Relaxed point defects in Ba2GaSmS5 (Ima2)

Each is one defect in a periodic cell, named by the atoms that it adds and removes. Nearby atoms may have rearranged, and its site needn't be the most stable one. Unless it was free, the lattice is the bulk crystal's, which may come from another functional.

Sm in place of one S atom (Ba16Ga8S39Sm9, charge +5), relaxed in r2SCAN:
72
Lattice="0 -8.2469 8.102 0 8.2469 8.102 -13.5887 0 0" pbc="T T T"
Ba -6.571 0.035 0.054
S -0.486 -0.421 2.353
Ba -3.293 1.251 2.721
Ba -10.27 -1.211 2.824
S -7.994 1.314 2.868
S -5.291 -1.386 2.962
S -11.547 1.94 3.582
Ba -13.507 -3.882 3.961
S -3.044 -3.594 4.005
Ba -6.822 -4.138 4.096
Ga -6.722 -0.091 4.106
Ba -6.433 4.023 4.08
Ba -0.241 4.311 4.237
Ga -13.29 0.374 4.28
S -1.525 1.037 5.331
S -5.268 1.055 5.303
S -12.042 -1.021 5.439
S -8.293 -1.023 5.383
Sm -3.557 -1.294 5.572
Sm -10.076 1.158 5.876
S -12.794 -5.5 6.668
Ba -3.12 -5.363 6.701
S -5.44 -2.818 6.82
S -12.098 2.903 6.802
S -8.202 2.895 6.808
Ba -10.146 -2.845 6.895
Ba -3.478 2.759 6.877
Ba -10.119 5.483 6.915
S -8.226 -5.508 7.047
S -1.615 5.161 6.956
S -5.504 5.455 6.957
S -1.444 -2.501 7.05
Ga -0.02 -3.83 8.043
Ga -6.694 -4.143 8.119
Ba -0.072 0.261 8.067
Ga -13.563 4.015 8.123
S -3.346 7.925 8.13
S -10.666 -7.753 8.222
S -3.575 -0.175 8.157
Ba -6.761 0.004 8.17
Ga -6.867 4.144 8.189
S -10.313 0.201 8.302
S -5.095 -5.131 9.281
S -12.037 5.112 9.34
Sm -12.841 -6.441 9.361
S -1.499 -4.924 9.445
S -1.455 3.021 9.441
Sm -9.535 -5.512 9.478
S -11.809 -3.674 9.47
S -8.141 -3.105 9.541
Sm -3.383 -2.644 9.517
S -5.291 3.209 9.458
S -8.363 5.177 9.47
Sm -3.454 5.412 9.468
Sm -10.184 2.801 9.653
S -1.031 -1.451 10.475
Ba -3.447 1.281 10.842
S -8.119 1.372 10.832
Ba -10.142 -1.217 10.856
S -5.383 -1.321 11.174
S -12.116 1.449 11.231
Ga -0.003 -0.135 11.944
S -3.361 -3.81 12.154
Ga -6.833 0.133 12.231
S -10.153 3.937 12.272
S -12.086 -1.319 13.2
S -1.682 0.621 13.219
S -8.454 -0.734 13.527
S -5.292 1.167 13.488
Sm -3.666 -1.41 13.593
Sm -10.391 1.495 13.577
Ba -0.224 -0.614 15.553

Sm in place of one S atom (Ba16Ga8S39Sm9, charge -3), loosely relaxed in r2SCAN:
72
Lattice="0 -8.2469 8.102 0 8.2469 8.102 -13.5887 0 0" pbc="T T T"
Ba -10.256 -1.264 2.765
Ba -3.232 1.189 2.829
S -5.347 -1.524 2.924
S -7.922 1.173 2.875
S -1.634 -1.466 2.962
Ga -12.932 0.692 3.78
S -10.193 3.716 3.823
Ba -13.566 -3.92 3.929
S -3.33 -4.082 4.14
Ga -6.69 -0.199 4.113
Ba -6.627 4.032 4.064
Ba -0.231 4.207 4.382
Sm -3.366 -1.481 5.337
S -8.307 -1.138 5.314
S -12.099 -1 5.278
S -5.223 0.92 5.331
S -1.394 0.999 5.299
Sm -10.306 1.313 5.381
S -8.471 -5.514 6.431
S -12.582 -5.298 6.613
Ba -10.18 5.322 6.722
S -5.577 5.434 6.74
Ba -10.299 -2.878 6.818
Ba -3.379 2.719 6.848
Ba -3.304 -5.447 6.909
S -5.368 -2.908 6.855
S -8.239 2.707 6.951
S -12.094 2.808 7.006
S -1.605 5.388 7.109
S -1.656 -2.673 7.199
Ba -6.83 -0.14 8.038
Ba -0.004 0.028 8.013
Ga -0.125 -4.038 8.067
S -3.574 -0.154 8.148
S -10.275 0.2 8.13
Ga -6.827 4.101 8.069
Ga -0.018 4.07 8.121
S -3.549 7.963 8.138
Ba -6.728 8.133 8.066
Ga -6.539 -4.427 8.19
Ba -0.201 7.981 8.219
S -10.559 -7.716 8.302
Sm -8.962 -5.494 9.12
S -8.049 -2.868 9.318
S -8.348 5.19 9.301
S -12.128 5.259 9.259
S -12.276 -2.945 9.355
S -1.444 2.949 9.406
S -5.274 3.185 9.385
S -1.113 -5.465 9.479
Sm -3.444 -2.541 9.543
Sm -10.176 2.702 9.458
S -4.78 -4.913 9.609
Sm -3.333 5.418 9.573
Sm -11.916 -5.774 10.024
S -8.078 1.303 10.722
Ba -10.194 -1.35 10.821
S -1.443 -1.327 10.941
Ba -3.466 1.3 10.93
S -12.199 1.299 11.074
S -5.385 -1.339 11.231
S -10.297 3.892 11.992
Ga -0.054 -0.054 12.167
Ga -6.895 0.101 12.207
Ba -6.861 4.075 12.172
S -3.32 -3.879 12.274
S -12.207 -1.202 13.449
S -8.501 -0.835 13.461
S -1.634 0.783 13.508
S -5.378 1.099 13.513
Sm -3.508 -1.41 13.57
Sm -10.556 1.442 13.591

Sm in place of one S atom (Ba16Ga8S39Sm9, charge +2, atomic moments summing to 0.5 μB), loosely relaxed in r2SCAN:
72
Lattice="0 -8.2469 8.102 0 8.2469 8.102 -13.5887 0 0" pbc="T T T"
Ba -3.464 1.316 2.683
Ba -10.131 -1.374 2.843
S -5.415 -1.385 2.795
S -1.531 -1.356 2.893
S -8.258 1.147 3.462
Ga -13.405 0.322 3.59
S -10.625 3.382 3.665
Ba -0.031 -3.986 3.98
S -3.441 -3.917 4.099
Ba -6.58 4.152 4.138
Ga -6.705 -0.251 4.252
Ba -0.277 4.183 4.261
Sm -3.292 -1.326 5.244
S -12.05 -0.851 5.215
S -1.43 1.074 5.157
S -5.162 0.875 5.362
S -8.155 -1.358 5.532
Sm -10.098 1.177 5.674
S -12.441 -5.434 6.74
S -8.122 -5.363 6.723
S -8.129 2.808 6.73
Ba -10.22 5.285 6.722
Ba -3.351 2.762 6.804
Ba -3.457 -5.429 6.871
Ba -10.326 -2.902 6.897
S -5.327 5.349 6.908
S -1.496 5.364 6.917
S -1.599 -2.645 6.968
S -12.122 2.776 6.983
S -5.121 -2.715 7.152
Ga -0.147 -3.973 7.888
Ga -6.713 -3.994 7.952
Ba -0.014 0.069 8.018
Ba -6.661 7.99 8.005
Ga -13.582 4.104 8.113
Ga -6.802 4.051 8.072
S -3.452 7.946 8.074
Ba -0.258 7.948 8.051
S -3.31 -0.095 8.159
Ba -6.735 0.016 8.186
S -10.159 0.227 8.227
S -10.333 -7.682 8.394
S -5.829 -5.568 9.334
S -1.326 -5.28 9.337
S -12.377 -2.907 9.298
S -8.141 -2.899 9.329
S -8.366 5.101 9.272
S -12.092 5.257 9.297
S -5.329 3.03 9.376
S -1.492 3.117 9.412
Sm -8.819 -5.611 9.464
Sm -3.314 -2.484 9.45
Sm -3.408 5.445 9.522
Sm -12.055 -5.794 9.618
Sm -10.273 2.756 9.551
Ba -10.273 -1.356 10.853
Ba -3.39 1.353 10.93
S -5.362 -1.313 11.038
S -12.199 1.364 11.05
S -1.461 -1.336 11.133
S -8.309 1.356 11.07
S -3.462 -3.917 12.006
S -10.274 3.918 12.132
Ba -6.82 4.109 12.086
Ga -6.847 0.015 12.168
Ga -0.024 0.048 12.226
S -8.375 -1.037 13.441
Sm -3.443 -1.376 13.48
S -12.068 -0.982 13.488
S -1.602 0.945 13.513
S -5.301 0.97 13.459
Sm -10.254 1.482 13.508

Sm in place of one S atom (Ba16Ga8S39Sm9, charge +4, atomic moments summing to 0.6 μB), relaxed in r2SCAN:
72
Lattice="0 -8.2469 8.102 0 8.2469 8.102 -13.5887 0 0" pbc="T T T"
Ba -6.599 0.055 0.055
S -0.481 -0.478 2.35
Ba -3.263 1.246 2.713
Ba -10.283 -1.211 2.833
S -8.046 1.318 2.918
S -5.297 -1.379 2.964
S -11.588 1.911 3.604
Ba -13.498 -3.876 3.969
S -3.031 -3.583 4.002
Ba -6.82 -4.133 4.108
Ga -6.744 -0.084 4.104
Ba -6.445 4.019 4.058
Ga -13.302 0.349 4.253
S -5.271 1.044 5.306
S -1.525 1.026 5.343
S -8.282 -1.06 5.404
S -12.051 -1.025 5.457
Sm -3.559 -1.297 5.58
Sm -10.07 1.153 5.832
S -12.709 -5.441 6.654
Ba -3.15 -5.368 6.708
S -5.422 -2.841 6.844
S -12.095 2.9 6.802
S -8.201 2.883 6.831
Ba -10.182 -2.87 6.9
Ba -3.479 2.766 6.876
Ba -10.125 5.498 6.912
S -5.511 5.469 6.949
S -8.238 -5.502 7.034
S -1.6 5.184 6.961
S -1.439 -2.517 7.056
Ga -6.726 -4.15 8.134
Ga -0.016 -3.822 8.082
Ba -0.056 0.245 8.078
Ga -13.551 4.02 8.118
S -3.355 7.94 8.123
S -10.623 -7.856 8.195
S -3.573 -0.173 8.156
Ba -6.749 -0.034 8.17
Ga -6.861 4.151 8.187
S -10.293 0.21 8.274
Sm -12.752 -6.423 9.285
S -5.126 -5.154 9.295
S -12.015 5.091 9.345
S -1.502 -4.932 9.44
S -1.443 3.022 9.432
Sm -9.643 -5.525 9.475
S -11.836 -3.586 9.518
S -8.16 -3.085 9.524
Sm -3.387 -2.662 9.495
S -5.278 3.23 9.46
S -8.359 5.182 9.469
Sm -3.447 5.433 9.461
Sm -10.172 2.791 9.637
S -1.098 -1.399 10.51
Ba -10.137 -1.217 10.847
Ba -3.445 1.287 10.838
S -8.087 1.371 10.812
S -5.366 -1.328 11.177
S -12.113 1.449 11.219
Ga -0.007 -0.112 11.959
S -3.361 -3.822 12.158
Ga -6.822 0.126 12.218
S -10.142 3.934 12.249
Ba -0.23 -3.942 12.323
S -12.094 -1.307 13.201
S -1.676 0.664 13.241
S -8.438 -0.751 13.509
S -5.296 1.17 13.48
Sm -3.658 -1.404 13.594
Sm -10.387 1.489 13.592
Ba -0.219 -0.576 15.585

Sm in place of one Ba atom (Ba15Ga8S40Sm9, charge +1), relaxed in r2SCAN:
72
Lattice="0 -8.2469 8.102 0 8.2469 8.102 -13.5887 0 0" pbc="T T T"
Ba -6.795 0.007 0.021
Ba -0.001 0.009 0.022
Ba -10.19 -1.282 2.728
Ba -3.399 1.315 2.743
S -5.386 -1.343 2.881
S -1.407 -1.348 2.883
S -12.152 1.373 2.872
S -8.234 1.372 2.878
S -3.397 -3.887 4.038
Ga -13.584 0.021 4.031
Ga -6.799 0.021 4.033
S -10.193 3.943 3.983
S -8.338 -0.954 5.317
S -12.043 -0.949 5.317
S -5.275 1.015 5.315
S -1.518 1.016 5.313
Sm -10.192 1.442 5.323
Sm -3.394 -1.362 5.416
Ba -3.395 -5.42 6.784
Ba -10.193 -2.82 6.783
Ba -3.395 2.852 6.792
Ba -10.194 5.397 6.806
S -5.399 -2.774 6.902
S -1.397 -2.776 6.905
S -5.416 5.493 6.925
S -1.376 5.491 6.924
S -8.268 -5.451 7.043
S -12.113 -5.447 7.043
S -12.123 2.736 6.96
S -8.26 2.732 6.963
S -10.192 -8.056 8.007
Ga -13.557 -4.059 8.113
Ga -6.825 -4.06 8.11
S -3.397 -0.238 8.085
Ba -6.786 -0.004 8.088
Ba -0.008 -0.002 8.088
Ga -13.574 4.108 8.075
Ga -6.809 4.108 8.073
S -3.397 8.019 8.079
S -10.193 0.105 8.258
Sm -10.189 -5.493 9.436
S -5.3 -5.089 9.37
S -1.493 -5.093 9.37
S -12.032 -2.991 9.428
S -8.351 -2.992 9.425
Sm -3.398 -2.736 9.45
Sm -10.189 2.736 9.448
S -5.292 3.114 9.369
S -1.503 3.112 9.368
S -12.069 5.109 9.38
S -8.314 5.11 9.377
Sm -3.4 5.525 9.481
Sm -10.186 -1.229 10.727
Ba -3.399 1.286 10.847
S -12.077 1.23 10.939
S -8.314 1.217 10.939
S -1.462 -1.351 10.994
S -5.332 -1.346 10.989
Ba -13.58 -4.096 12.149
Ba -6.802 -4.093 12.15
S -3.398 -3.888 12.144
Ga -13.582 -0.034 12.09
Ga -6.801 -0.038 12.094
S -10.189 3.846 12.141
Ba -0.005 4.118 12.149
Ba -6.79 4.123 12.151
S -11.94 -1.135 13.134
S -8.438 -1.144 13.139
S -5.353 1.002 13.426
S -1.442 1.003 13.425
Sm -3.392 -1.406 13.502
Sm -10.194 1.364 13.472

Ga in place of one S atom (Ba16Ga9S39Sm8, charge +1), loosely relaxed in r2SCAN:
72
Lattice="0 -8.2469 8.102 0 8.2469 8.102 -13.5887 0 0" pbc="T T T"
Ga -12.441 1.621 2.397
Ba -10.135 -1.26 2.704
S -5.458 -1.336 2.739
Ba -3.308 1.272 2.766
S -8.223 1.394 2.918
S -1.528 -1.427 3.092
S -11.042 3.126 3.725
Ba -6.803 -4.062 4.038
Ga -6.767 0.022 3.986
Ga -0.035 0.2 3.969
Ba -13.587 -4.088 4.088
S -3.501 -3.919 4.113
S -12.012 -0.858 5.24
S -8.237 -1.034 5.312
S -5.208 0.96 5.27
Sm -3.352 -1.395 5.458
S -1.561 0.905 5.486
Sm -10.056 1.253 5.612
S -8.096 2.932 6.561
S -8.14 -5.457 6.843
Ba -3.376 -5.46 6.845
Ba -10.177 -2.79 6.789
Ba -3.401 2.853 6.82
Ba -10.225 5.371 6.777
S -12.074 -5.446 6.867
S -1.451 5.431 6.958
S -5.326 5.505 6.96
S -5.381 -2.711 7.05
S -1.536 -2.919 7.169
S -12.071 2.738 7.156
Ga -6.804 4.127 8.006
Ga -13.48 -4.174 8.128
Ga -6.78 -4.142 8.121
S -3.417 -0.17 8.115
Ba -0.008 -0.037 8.119
Ba -6.718 0.117 8.075
Ga -13.584 4.118 8.139
S -3.308 8.02 8.109
Ba -6.753 8.215 8.072
S -10.013 0.29 8.185
Sm -10.041 -5.647 9.188
S -12.117 -2.865 9.263
S -5.356 3.065 9.326
S -8.375 5.031 9.307
S -5.2 -5.141 9.367
Sm -3.536 -2.584 9.431
S -1.527 3.156 9.436
S -12.129 5.265 9.387
S -8.34 -3.257 9.461
Sm -3.393 5.525 9.535
S -0.908 -5.551 9.582
Sm -10.287 2.811 9.574
Ba -10.151 -1.256 10.788
Ba -3.433 1.355 10.887
S -5.404 -1.281 10.963
S -1.506 -1.251 10.952
S -12.157 1.377 11.037
S -8.253 1.414 11.108
Ba -6.587 -4.099 12.1
S -3.397 -3.859 12.092
Ga -0.019 0.012 12.104
S -10.215 3.967 12.144
Ga -6.823 0.015 12.166
Ba -0.237 -3.812 12.268
S -8.295 -1.176 13.331
S -12.083 -1.115 13.3
S -1.488 1.02 13.432
Sm -3.409 -1.343 13.547
S -5.276 0.957 13.473
Sm -10.14 1.393 13.462
Ba -13.546 -0.139 16.041
S -10.064 0.121 16.053

Ga in place of one S atom (Ba16Ga9S39Sm8, charge +3), loosely relaxed in r2SCAN:
72
Lattice="0 -8.2469 8.102 0 8.2469 8.102 -13.5887 0 0" pbc="T T T"
Ga -12.78 1.465 2.586
Ba -3.312 1.247 2.73
Ba -10.123 -1.265 2.784
S -5.394 -1.341 2.826
S -8.188 1.432 2.875
S -1.594 -1.595 3.091
S -11.246 2.749 3.547
Ba -6.779 -4.07 4.038
Ga -0.084 -0.24 4.007
Ga -6.755 0.062 3.974
S -3.533 -3.957 4.095
S -8.216 -0.979 5.327
S -11.999 -0.912 5.314
S -5.208 1.017 5.253
S -1.443 0.981 5.303
Sm -3.418 -1.411 5.408
Sm -10.014 1.25 5.681
S -8.161 3.031 6.546
Ba -3.364 -5.448 6.818
Ba -10.123 -2.76 6.801
Ba -3.347 2.826 6.764
S -8.131 -5.498 6.897
S -12.039 -5.369 6.879
Ba -10.234 5.499 6.9
S -5.321 5.498 6.915
S -5.392 -2.69 7.032
S -1.475 5.394 6.96
S -12.027 2.835 7.066
S -1.519 -2.924 7.225
S -3.381 -0.156 8.034
Ga -6.812 4.163 7.99
Ga -13.421 -4.102 8.14
Ga -6.739 -4.146 8.121
Ba -0.011 0.02 8.12
Ba -6.696 0.162 8.074
S -3.325 7.989 8.102
Ba -6.684 8.221 8.117
S -10.396 -7.994 8.185
S -10.014 0.299 8.199
Ga -13.567 4.114 8.152
Sm -9.95 -5.525 9.16
S -5.348 3.074 9.27
S -8.33 5.105 9.334
S -5.151 -5.125 9.354
S -12.021 -2.917 9.355
Sm -3.562 -2.539 9.421
S -1.508 3.083 9.391
S -12.146 5.249 9.449
S -0.823 -5.637 9.534
S -8.289 -3.24 9.476
Sm -3.461 5.439 9.461
Sm -10.261 2.848 9.564
Ba -10.083 -1.184 10.814
S -1.499 -1.225 10.919
Ba -3.452 1.357 10.86
S -5.462 -1.269 10.957
S -12.122 1.38 11.019
S -8.235 1.454 11.09
S -3.34 -3.848 12.034
Ba -6.505 -4.144 12.107
Ga -0.004 0.02 12.073
Ga -6.835 0.059 12.201
S -10.192 3.979 12.157
Ba -0.021 4.038 12.2
Ba -0.222 -3.74 12.266
S -12.08 -1.125 13.274
S -1.472 1.037 13.402
Sm -10.162 1.472 13.436
Sm -3.411 -1.34 13.515
S -8.363 -0.966 13.474
S -5.253 0.957 13.479
Ba -0.061 -0.233 15.961

Ga in place of one S atom (Ba16Ga9S39Sm8, charge +5), loosely relaxed in r2SCAN:
72
Lattice="0 -8.2469 8.102 0 8.2469 8.102 -13.5887 0 0" pbc="T T T"
Ga -13.168 1.224 2.609
Ba -3.403 1.249 2.749
Ba -10.182 -1.181 2.774
S -5.356 -1.347 2.894
S -8.157 1.476 2.854
S -1.814 -1.94 3.227
S -11.437 2.245 3.466
Ba -6.909 -4.032 4.032
S -2.947 -3.502 4.039
Ga -6.788 0.062 3.971
Ga -0.213 -0.457 4.207
S -8.254 -0.971 5.321
S -1.532 0.914 5.344
S -5.301 1.083 5.306
S -12.069 -1.056 5.38
Sm -3.572 -1.172 5.624
Sm -10.04 1.236 5.725
S -8.198 2.999 6.699
Ba -10.092 -2.798 6.825
Ba -3.363 2.853 6.761
S -8.144 -5.487 6.9
Ba -3.26 -5.45 6.892
S -12.046 -5.388 6.87
S -5.378 -2.78 6.928
S -1.489 5.439 6.91
Ba -10.19 5.548 6.898
S -5.341 5.545 6.881
S -12.05 2.891 6.97
S -1.496 -2.885 7.361
Ga -6.81 4.226 8.048
Ba -6.732 -8.206 8.109
S -10.344 -8.004 8.103
Ga -6.742 -4.16 8.119
S -3.457 -0.114 8.127
Ba -6.768 0.146 8.134
Ga -13.566 4.157 8.114
S -3.296 8.051 8.063
Ga -13.396 -4.126 8.183
Ba -13.572 0.047 8.159
S -10.102 0.248 8.184
Sm -10.022 -5.551 9.185
Sm -3.53 5.549 9.198
S -5.135 -5.095 9.352
S -5.292 3.219 9.351
S -1.517 3.152 9.357
S -8.323 5.207 9.354
S -12.142 5.275 9.417
S -0.928 -5.71 9.48
S -8.275 -3.25 9.478
S -11.911 -3.14 9.484
Sm -3.544 -2.572 9.478
Sm -10.2 2.866 9.498
Ba -10.038 -1.181 10.801
Ba -3.394 1.362 10.803
S -1.474 -1.265 10.925
S -5.4 -1.261 11.043
S -12.069 1.35 10.954
S -8.192 1.446 10.993
S -3.318 -3.871 12.042
Ga -13.558 0.014 12.02
Ba -6.531 -4.131 12.135
S -10.132 3.966 12.127
Ga -6.785 0.136 12.195
Ba -13.336 3.95 12.18
Ba -0.145 -3.815 12.254
S -12.051 -1.153 13.209
S -1.443 1.103 13.302
Sm -3.396 -1.315 13.431
S -5.213 1.169 13.404
Sm -10.108 1.456 13.439
S -8.303 -0.917 13.457
Ba -13.567 -0.181 15.776

Ga in place of one S atom (Ba16Ga9S39Sm8, charge -1), relaxed in r2SCAN:
72
Lattice="0 -8.2469 8.102 0 8.2469 8.102 -13.5887 0 0" pbc="T T T"
Ba -10.141 -1.267 2.717
Ba -3.339 1.285 2.778
S -8.082 1.373 2.791
Ga -11.958 1.606 2.838
S -5.355 -1.354 2.877
S -1.393 -1.261 2.915
S -10.718 3.513 3.909
S -3.411 -3.888 4.047
Ga -6.761 0.034 3.998
Ba -6.672 4.085 4.036
Ba -13.56 -3.973 4.06
Ga -13.525 0.306 4.126
S -12.12 -1.099 5.314
S -8.259 -1.038 5.279
S -5.263 1.021 5.32
Sm -3.396 -1.378 5.436
Sm -10.207 1.228 5.441
S -1.625 0.893 5.507
Ba -10.263 5.329 6.722
S -8.162 -5.477 6.838
S -12.183 -5.435 6.847
Ba -3.418 -5.406 6.779
Ba -10.17 -2.832 6.798
S -8.208 2.811 6.769
Ba -3.405 2.866 6.842
S -1.492 -2.788 6.941
S -5.365 5.483 6.931
S -1.414 5.474 6.926
S -5.4 -2.757 6.97
S -12.135 2.68 7.112
S -10.168 -8.083 7.969
Ga -6.812 4.105 8.019
Ba -13.575 -8.198 8.104
Ga -6.799 -4.154 8.101
Ga -13.586 -4.132 8.076
S -3.471 -0.222 8.132
Ba 0.001 -0.09 8.102
Ba -6.789 0.039 8.084
S -10.122 0.214 8.138
Ga 0.001 4.119 8.097
S -3.392 8.035 8.094
Ba -6.792 8.205 8.086
Sm -10.08 -5.59 9.278
S -1.571 -5.073 9.342
S -12.155 -2.931 9.258
S -8.346 5.102 9.29
S -12.075 5.201 9.335
S -5.242 -5.142 9.352
S -8.3 -3.172 9.432
Sm -3.431 -2.727 9.408
S -5.333 3.092 9.351
S -1.53 3.185 9.424
Sm -10.236 2.747 9.472
Sm -3.318 5.571 9.527
Ba -10.216 -1.305 10.801
Ba -3.424 1.314 10.858
S -5.356 -1.365 11.005
S -1.489 -1.28 10.956
S -8.246 1.338 11.034
S -12.174 1.388 11.027
Ba -0.185 -3.968 12.078
S -3.419 -3.894 12.145
Ga -6.815 -0.048 12.129
Ga -0.028 0.023 12.122
S -10.174 3.904 12.111
Ba -6.814 4.152 12.118
S -8.32 -1.156 13.344
S -12.099 -1.042 13.359
S -5.307 0.968 13.43
S -1.538 0.978 13.446
Sm -3.418 -1.372 13.531
Sm -10.205 1.378 13.462

Ga in place of one S atom (Ba16Ga9S39Sm8, charge -3), loosely relaxed in r2SCAN:
72
Lattice="0 -8.2469 8.102 0 8.2469 8.102 -13.5887 0 0" pbc="T T T"
Ba -10.187 -1.422 2.656
S -12.196 1.339 2.835
S -8.191 1.344 2.843
Ba -3.396 1.377 2.773
S -5.301 -1.304 2.89
S -1.501 -1.306 2.892
S -3.4 -3.874 3.976
Ga -6.79 -0.009 4.023
Ga -0.004 -0.01 4.023
S -10.196 3.866 4.032
S -8.287 -1.095 5.248
Sm -10.193 1.239 5.184
Sm -3.395 -1.385 5.326
S -12.091 -1.083 5.253
S -5.298 1.037 5.327
S -1.494 1.043 5.324
Ba -3.395 -5.353 6.803
Ba -10.193 -2.852 6.8
S -5.392 -2.798 6.834
S -1.396 -2.805 6.812
Ba -3.398 2.948 6.76
Ba -10.195 5.151 6.792
S -5.142 5.764 6.996
S -1.659 5.751 6.994
S -12.141 -5.519 7.085
S -8.244 -5.519 7.077
S -11.741 2.033 7.373
S -8.638 2.039 7.361
Ga -13.435 4.004 7.531
Ga -6.938 4.001 7.535
S -3.398 -0.266 8.048
Ga -10.191 0.291 8.031
S -10.189 -8.051 8.082
Ga -13.582 -4.082 8.076
Ga -6.804 -4.089 8.075
Ba -6.625 -0.082 8.125
Ba -0.177 -0.084 8.123
Ba -13.573 8.169 8.131
Ba -6.807 8.182 8.132
S -3.393 -8.176 8.168
S -5.352 3.145 9.179
S -1.439 3.135 9.176
Sm -3.402 5.592 9.249
S -12.117 5.083 9.282
S -8.265 5.077 9.277
S -5.26 -4.986 9.413
S -1.542 -4.966 9.416
S -12.082 -3.035 9.362
S -8.302 -3.044 9.368
Sm -10.192 -5.524 9.455
Sm -3.408 -2.701 9.531
Sm -10.19 2.879 9.642
Ba -3.398 1.443 10.756
S -1.41 -1.24 10.949
Ba -10.189 -1.302 10.95
S -5.383 -1.231 10.955
S -8.305 1.348 11.184
S -12.081 1.355 11.19
Ba -6.749 4.142 11.98
Ba -0.048 4.146 11.974
S -3.403 -3.806 12.14
Ba -6.739 -3.977 12.206
Ba -0.049 -3.976 12.203
Ga -13.567 0.013 12.211
Ga -6.821 0.015 12.217
S -10.192 3.918 12.276
S -1.475 1.149 13.398
S -5.326 1.16 13.394
S -12.108 -1.111 13.483
S -8.275 -1.116 13.487
Sm -10.2 1.366 13.549
Sm -3.399 -1.183 13.577

Ga in place of one S atom (Ba16Ga9S39Sm8, charge +2, atomic moments summing to 0.6 μB), loosely relaxed in r2SCAN:
72
Lattice="0 -8.2469 8.102 0 8.2469 8.102 -13.5887 0 0" pbc="T T T"
Ga -12.571 1.605 2.488
Ba -10.119 -1.285 2.738
Ba -3.322 1.273 2.743
S -5.418 -1.344 2.79
S -8.209 1.396 2.911
S -1.536 -1.485 3.064
S -11.13 3.005 3.646
Ba -6.79 -4.073 4.043
Ga -6.76 0.026 3.993
Ga -0.048 0.002 3.968
Ba -0.017 -4.147 4.096
S -3.497 -3.928 4.094
S -8.234 -1.023 5.322
S -11.998 -0.868 5.26
S -5.204 0.983 5.263
Sm -3.378 -1.399 5.425
S -1.512 0.948 5.386
Sm -10.03 1.251 5.644
S -8.113 2.973 6.537
Ba -3.39 -5.449 6.828
Ba -10.171 -2.786 6.81
Ba -3.377 2.847 6.793
Ba -10.222 5.409 6.824
S -8.134 -5.487 6.872
S -12.046 -5.449 6.943
S -5.391 -2.702 7.031
S -1.458 5.428 6.975
S -5.316 5.505 6.954
S -12.05 2.77 7.126
S -1.534 -2.93 7.17
Ba -13.579 8.072 7.929
S -10.132 -8.112 8.018
Ga -6.805 4.135 7.992
Ga -13.461 -4.127 8.141
Ga -6.77 -4.137 8.119
S -3.383 -0.162 8.068
Ba -0.021 -0.006 8.118
Ba -6.705 0.14 8.062
Ga -13.571 4.116 8.147
S -3.315 8.016 8.108
Ba -6.735 8.2 8.085
S -10.001 0.298 8.189
Sm -9.989 -5.653 9.173
S -12.128 -2.81 9.29
S -5.351 3.066 9.3
S -8.356 5.04 9.322
S -5.184 -5.119 9.363
Sm -3.547 -2.562 9.421
S -1.516 3.125 9.415
S -12.133 5.262 9.412
S -8.353 -3.29 9.467
Sm -3.423 5.486 9.491
S -0.872 -5.548 9.601
Sm -10.283 2.819 9.578
Ba -10.127 -1.234 10.791
S -5.456 -1.264 10.899
Ba -3.44 1.358 10.871
S -1.527 -1.229 10.967
S -12.147 1.371 11.029
S -8.259 1.432 11.114
Ba -6.558 -4.096 12.098
S -3.388 -3.839 12.075
Ga -0.015 0.02 12.105
Ga -6.829 0.025 12.163
S -10.225 3.964 12.167
Ba -0.246 -3.758 12.278
S -12.079 -1.113 13.299
S -8.312 -1.117 13.371
S -1.473 1.041 13.437
Sm -3.395 -1.334 13.545
S -5.266 0.942 13.462
Sm -10.146 1.41 13.458

Ga in place of one S atom (Ba16Ga9S39Sm8, charge +4, atomic moments summing to 0.6 μB), loosely relaxed in r2SCAN:
72
Lattice="0 -8.2469 8.102 0 8.2469 8.102 -13.5887 0 0" pbc="T T T"
S -11.044 0.521 0.613
Ga -12.544 1.23 2.272
Ba -3.298 1.257 2.724
S -8.021 1.371 2.66
S -5.341 -1.367 2.897
Ba -10.086 -1.289 2.876
S -1.656 -1.651 3.118
S -11.271 2.544 3.644
Ba -6.773 -4.072 4.023
Ga -0.059 -0.18 3.961
Ga -6.747 0.051 3.975
Ba -6.467 4.024 4.018
S -3.281 -3.81 4.056
S -12.056 -0.969 5.339
S -1.469 0.937 5.311
S -5.239 1.056 5.262
S -8.223 -0.925 5.361
Sm -3.445 -1.302 5.478
Sm -10.107 1.194 5.799
S -12.129 -5.275 6.635
S -8.207 2.993 6.622
Ba -3.273 -5.421 6.833
Ba -10.122 -2.788 6.814
Ba -3.353 2.802 6.76
S -5.399 -2.744 6.942
S -1.509 5.33 6.901
Ba -10.247 5.485 6.887
S -5.335 5.486 6.85
S -8.217 -5.534 6.993
S -12.05 2.837 7.062
S -1.497 -2.902 7.361
Ga -6.815 4.191 7.987
Ba -6.571 -8.234 8.111
Ga -13.395 -4.197 8.146
Ga -6.734 -4.167 8.103
S -3.453 -0.151 8.08
Ba -0.034 0.013 8.125
Ba -6.738 0.128 8.112
S -3.368 7.99 8.058
Ga -13.574 4.122 8.153
S -10.1 0.231 8.261
S -5.108 -5.103 9.323
S -5.333 3.15 9.303
S -8.309 5.226 9.279
Sm -9.883 -5.364 9.408
S -11.907 -3.126 9.425
Sm -3.563 -2.558 9.439
S -1.513 3.081 9.372
S -12.118 5.244 9.425
Sm -3.476 5.467 9.357
S -0.742 -5.79 9.498
S -8.176 -3.113 9.489
Sm -10.23 2.848 9.507
Ba -3.443 1.351 10.822
S -1.456 -1.282 10.905
Ba -10.091 -1.191 10.866
S -12.1 1.395 11.009
S -8.211 1.436 11.009
S -5.431 -1.282 11.108
S -3.319 -3.882 12.006
Ga 0.001 0.017 12.049
S -10.079 4.011 12.086
Ba -13.533 4.074 12.123
Ba -0.193 -3.897 12.219
Ga -6.844 0.115 12.255
S -12.093 -1.112 13.293
S -1.528 1.028 13.311
Sm -10.191 1.609 13.342
Sm -3.437 -1.358 13.425
S -5.256 1.141 13.433
S -8.426 -0.785 13.586
Ba -0.245 -0.272 15.822
